Relaxed structures: amorphous C81Si10O9 at 2.781 g/cm³

A learned potential made each cell by melting and quenching, and DFT then relaxed it at 0 K.

A cell of the glass, at a fixed density (81 C, 9 O and 10 Si atoms), relaxed in r2SCAN+rVV10:
100
Lattice="9.4151 0 0 0 9.4151 0 0 0 9.4151" pbc="T T T"
C 2.186 1.714 0.044
C 0.879 2.551 0.006
O 5.205 3.799 0.041
O 5.152 7.899 0.02
Si 3.687 4.153 0.518
O 3.376 5.757 0.472
Si 6.549 7.387 0.959
C 6.214 0.903 1.104
C 0.35 4.57 1.097
C 8.475 6.907 1.083
C 0.403 3.189 1.277
C 4.77 0.922 1.433
C 3.59 0.118 1.479
C 2.425 1.161 1.469
C 1.026 8.459 1.627
C 7.179 3.472 1.67
C 9.062 8.151 1.668
C 1.168 0.457 1.806
C 6.821 2.144 1.876
C 3.407 8.215 1.923
C 6.902 9.154 1.899
O 3.113 3.66 1.963
C 9.003 5.519 2.019
C 8.379 9.298 1.991
C 2.066 7.685 2.125
C 9.383 0.981 2.216
C 5.582 6.74 2.339
C 4.397 1.832 2.396
C 3.021 2.248 2.425
C 0.11 2.457 2.611
C 4.359 7.353 2.579
C 7.802 4.273 2.863
C 1.673 6.745 3.121
C 0.35 6.208 3.182
C 6.433 0.163 3.276
C 6.57 1.587 3.281
C 5.215 2.136 3.462
C 5.92 5.974 3.482
C 8.568 3.202 3.65
C 2.451 2.381 3.788
C 1.166 2.724 3.758
C 6.952 5.018 3.945
C 3.962 7.102 4.005
C 9.014 6.541 4.296
C 4.904 6.099 4.391
C 2.51 6.865 4.436
C 5.8 8.865 4.432
C 4.388 8.495 4.553
C 4.756 2.522 4.654
C 0.262 3.342 4.669
C 7.887 5.848 4.732
C 3.301 2.403 5.012
Si 7.573 2.163 5.074
C 2.172 8.213 5.087
C 3.319 9.114 5.101
C 4.731 5.008 5.19
C 8.064 8.735 5.194
C 6.064 4.349 5.342
C 9.15 7.654 5.338
C 8.546 0.58 5.355
C 2.404 5.651 5.403
C 0.929 8.507 5.442
C 6.641 8.481 5.421
C 5.858 2.857 5.546
C 3.448 4.715 5.606
C 3.36 1.037 5.729
C 0.432 0.333 5.996
C 0.21 3.49 6.054
C 7.736 5.966 6.099
C 2.952 3.43 6.223
C 1.454 5.331 6.389
C 6.737 4.97 6.634
C 8.85 6.892 6.679
C 6.422 7.902 6.735
C 8.363 3.057 6.8
C 1.507 3.858 6.804
C 3.438 1.234 7.049
C 0.559 6.081 7.128
C 0.823 0.747 7.216
Si 5.551 2.699 7.328
C 3.612 2.702 7.429
Si 5.809 6.353 7.455
C 7.204 3.826 7.563
O 4.204 6.314 7.641
O 5.818 1.166 7.746
C 7.283 8.351 7.873
Si 9.174 1.918 8.043
C 8.425 7.592 7.967
Si 2.318 0.314 8.162
C 1.49 3.711 8.452
C 0.44 5.954 8.521
O 2.625 8.171 8.574
Si 6.747 0.417 8.803
C 2.872 3.014 8.754
O 8.12 1.219 9.001
Si 3.768 7.104 9.014
O 6.464 5.931 9.079
C 8.985 6.909 9.076
C 0.889 4.854 9.217
Si 6.786 4.269 9.375

A cell of the glass, at a fixed density (81 C, 9 O and 10 Si atoms), relaxed in r2SCAN+rVV10:
100
Lattice="9.4151 0 0 0 9.4151 0 0 0 9.4151" pbc="T T T"
C 1.312 5.476 0.192
C 5.091 7.329 0.239
Si 0.184 2.521 0.26
C 7.444 3.817 0.253
Si 0.178 8.81 0.306
C 8.312 4.959 0.514
O 0.434 0.948 0.638
C 5.555 8.599 0.716
O 4 1.725 0.916
C 0.313 4.357 0.902
C 3.622 4.958 0.983
C 5.725 6.261 0.957
C 7.812 2.69 1.123
C 6.929 1.543 1.15
C 5.133 5.093 1.224
C 1.817 6.545 1.152
C 8.293 7.973 1.175
C 1.518 7.916 1.509
Si 7.49 6.456 1.557
Si 3.492 3.152 1.651
C 3.015 6.169 1.714
C 5.903 8.916 2.104
C 5.762 4.182 2.192
C 6.623 0.712 2.255
C 0.283 3.749 2.409
C 8.149 3.189 2.482
Si 0.003 8.053 2.539
C 3.467 7.208 2.609
C 2.504 8.237 2.561
C 0.969 2.366 2.68
C 4.963 3.221 2.689
C 7.099 4.192 2.825
C 2.403 2.544 2.999
C 0.183 1.499 3.325
C 5.737 8.047 3.348
C 1.077 4.515 3.426
C 7.914 6.095 3.442
C 4.629 7.188 3.549
C 8.245 2.089 3.58
C 0.556 0.15 3.73
C 7.103 1.06 3.664
C 3.383 1.632 3.71
C 2.235 3.818 3.775
C 9.239 6.717 3.814
C 4.722 2.394 3.907
C 0.966 5.791 3.916
C 2.009 8.951 3.885
C 7.517 4.881 3.977
C 3.157 0.434 4.283
C 7.632 9.2 4.4
C 2.055 6.382 4.544
C 6.691 8.098 4.49
C 5.893 1.655 4.581
C 3.256 4.329 4.564
C 4.549 6.385 4.707
C 8.97 8.976 4.651
C 4.404 3.531 4.849
C 3.248 5.706 4.796
Si 8.029 3.393 4.984
C 1.704 7.78 4.96
C 0.139 7.658 5.088
C 4.098 9.397 5.299
C 5.312 0.614 5.456
C 5.632 6.174 5.621
C 6.718 7.089 5.577
C 6.444 2.683 5.678
C 5.38 3.76 5.737
O 9.383 3.661 5.81
C 2.352 8.028 6.327
C 3.736 8.487 6.295
O 1.299 1.321 6.374
C 9.184 6.988 6.362
C 5.684 4.967 6.469
C 7.805 6.757 6.561
C 5.897 0.627 6.711
C 6.472 1.874 6.934
Si 0.804 2.81 6.856
C 2.174 6.863 7.241
C 0.791 6.476 7.253
Si 1.504 9.389 7.277
C 4.516 8.253 7.454
C 6.526 4.864 7.593
C 7.522 5.887 7.681
C 5.502 9.193 7.732
O 3.816 2.569 7.766
Si 2.607 3.702 7.932
O 9.226 2.533 8.083
O 0.194 8.89 8.079
C 6.533 2.313 8.219
C 3.116 6.439 8.202
O 2.59 0.237 8.48
C 6.722 3.708 8.511
C 0.41 5.912 8.464
C 4.261 7.271 8.46
C 8.51 5.673 8.665
Si 3.271 1.571 8.944
C 2.809 5.186 9.021
C 5.842 0.082 9.063
C 6.448 1.316 9.275
O 2.022 2.691 9.307

A cell of the glass, at a fixed density (81 C, 9 O and 10 Si atoms), relaxed in r2SCAN+rVV10:
100
Lattice="9.4151 0 0 0 9.4151 0 0 0 9.4151" pbc="T T T"
C 0.198 8.705 0.023
C 8.865 1.627 0.151
C 2.591 5.04 0.316
C 6.296 2.502 0.405
C 0.971 5.107 0.444
C 6.02 5.31 0.42
O 3.307 0.408 0.71
C 6.376 6.668 0.744
Si 2.245 1.648 0.829
C 4.929 4.53 0.876
C 0.869 6.547 0.88
C 7.029 0.039 0.999
C 7.437 1.469 0.972
C 5.126 3.087 0.958
C 9.34 4.102 0.999
C 3.749 5.304 1.195
C 0.477 1.265 1.265
C 0.461 9.194 1.288
C 6.11 7.422 1.905
C 8.368 4.341 2.037
C 1.378 7.157 2.039
C 2.928 2.691 2.058
C 4.317 2.708 2.098
C 3.826 6.388 2.096
C 6.803 8.694 2.141
C 1.019 8.5 2.341
C 7.907 1.933 2.397
C 9.406 1.945 2.469
C 7.458 3.316 2.533
C 4.872 7.257 2.522
C 2.597 6.739 2.82
C 8.275 5.479 2.938
C 2.137 2.847 3.182
C 6.301 3.497 3.243
C 5.029 2.617 3.391
C 0.744 2.666 3.37
C 7.254 9.135 3.439
C 7.677 1.079 3.616
C 4.466 8.201 3.609
C 6.029 4.78 3.723
C 7.069 5.722 3.654
C 3.022 7.815 3.802
Si 4.536 0.74 4.028
Si 1.799 9.101 3.964
O 2.899 0.897 4.08
C 4.152 3.557 4.235
C 2.726 3.455 4.304
C 4.748 4.766 4.339
C 2.718 6.477 4.321
Si 9.382 5.421 4.372
C 7.399 8.222 4.537
C 0.353 3.449 4.613
C 7.101 6.74 4.753
C 7.933 1.674 4.929
C 4.009 5.88 4.957
Si 5.249 7.27 5.03
C 1.75 3.901 5.148
C 1.459 6.276 5.174
C 8.656 2.849 5.407
O 5.001 0.907 5.551
C 0.929 8.777 5.552
C 8.23 6.006 5.726
C 0.765 7.455 5.843
C 7.524 8.82 5.773
C 7.502 0.791 5.952
C 2.003 5.052 6.093
C 3.453 5.452 6.23
O 4.813 8.007 6.412
O 1.482 1.842 6.504
C 7.683 4.918 6.58
C 9.017 7.043 6.739
C 8.246 3.482 6.786
C 7.769 8.066 7.031
Si 1.021 0.393 7.066
Si 5.011 1.313 7.119
O 4.037 2.673 7.077
C 7.082 1.166 7.27
Si 2.426 2.86 7.351
C 7.225 2.612 7.534
C 1.778 4.657 7.519
C 3.906 5.606 7.501
C 7.087 5.472 7.665
Si 4.972 7.046 7.718
C 6.848 6.948 7.755
O 2.347 9.143 7.76
C 7.723 9.332 8.04
C 9.176 3.769 8.09
C 0.079 6.485 8.058
C 0.53 5.054 8.312
C 2.878 5.135 8.394
C 9.114 0.394 8.514
C 6.669 3.245 8.645
Si 3.706 9.345 8.617
C 6.626 4.672 8.737
O 2.236 2.286 8.813
O 4.29 7.87 8.92
C 6.904 7.423 9.134
C 0.322 7.304 9.205
C 7.039 8.787 9.212
C 9.111 3.111 9.296

A cell of the glass, at a fixed density (81 C, 9 O and 10 Si atoms), relaxed in r2SCAN+rVV10:
100
Lattice="9.4151 0 0 0 9.4151 0 0 0 9.4151" pbc="T T T"
C 1.522 3.336 0.087
O 6.938 3.171 0.203
C 4.448 4.634 0.162
C 4.65 8.732 0.161
C 1.572 6.595 0.312
C 3.008 6.958 0.3
C 6.868 8.478 0.902
C 8.145 8.928 1.027
C 1.473 9.087 1.042
C 2.746 9.409 1.129
Si 8.215 3.224 1.172
C 4.087 7.712 1.173
C 3.875 2.48 1.264
C 4.442 3.888 1.257
C 5.228 6.715 1.368
Si 8.434 6.147 1.576
C 0.858 6.726 1.648
Si 2.099 2.958 1.743
C 6.385 7.538 1.718
O 8.289 4.594 2.026
C 0.836 8.243 2.107
O 7.929 2.026 2.196
C 3.602 8.74 2.18
C 4.653 1.673 2.257
C 8.853 8.819 2.31
O 1.033 1.911 2.38
C 5.06 4.461 2.412
C 5.296 5.799 2.518
C 4.623 0.319 2.627
O 2.055 4.277 2.662
Si 9.099 1.176 2.873
C 6.983 7.283 2.948
C 5.49 2.311 3.175
Si 1.541 5.666 3.31
C 8.083 8.05 3.345
C 5.659 3.668 3.356
C 1.495 8.3 3.433
C 2.902 8.298 3.428
C 6.143 6.284 3.515
C 5.409 0.149 3.796
O 0.028 5.774 3.965
C 5.908 1.414 4.129
O 8.938 1.268 4.476
C 6.158 4.226 4.554
C 8.638 8.147 4.632
C 0.703 8.332 4.596
C 3.615 8.252 4.626
O 1.87 2.392 4.666
C 6.282 5.587 4.718
C 5.09 8.591 4.832
C 2.499 5.364 5.042
O 8.876 3.722 5.095
Si 0.33 2.376 5.284
C 6.097 1.865 5.43
Si 2.765 3.444 5.529
Si 9.213 5.272 5.524
C 5.949 3.375 5.714
C 6.217 7.878 5.839
C 7.826 8.293 5.785
C 2.859 8.537 5.777
C 1.42 8.564 5.769
Si 4.154 5.589 5.981
C 5.984 6.335 6.014
C 4.485 3.628 6.08
C 1.489 5.658 6.117
C 5.188 9.045 6.26
C 5.831 0.966 6.392
C 0.669 8.912 6.892
C 8.587 8.878 6.889
C 3.664 8.967 6.856
C 8.239 5.687 7.005
C 0.634 2.506 7.051
C 6.295 4.01 7.127
C 1.908 3.09 7.166
C 6.719 5.551 7.196
C 1.857 5.914 7.409
C 4.762 3.517 7.587
C 3.326 5.713 7.671
C 5.973 1.383 7.76
C 1.466 9.265 8.012
C 2.919 9.349 7.989
C 9.097 2.661 8.06
Si 7.25 2.782 8.069
C 7.996 9.302 8.082
C 8.874 5.995 8.223
C 4.85 2.167 8.289
C 6.613 0.259 8.369
C 2.388 3.5 8.404
C 3.703 4.276 8.358
C 0.939 6.174 8.503
C 6.535 5.959 8.665
C 3.863 6.5 8.748
C 7.79 6.116 9.233
C 0.769 9.306 9.239
C 3.584 0.314 9.313
C 0.165 3.039 9.324
C 5.991 8.917 9.328
C 8.802 9.245 9.254
C 4.088 1.757 9.351
C 5.178 5.982 9.395
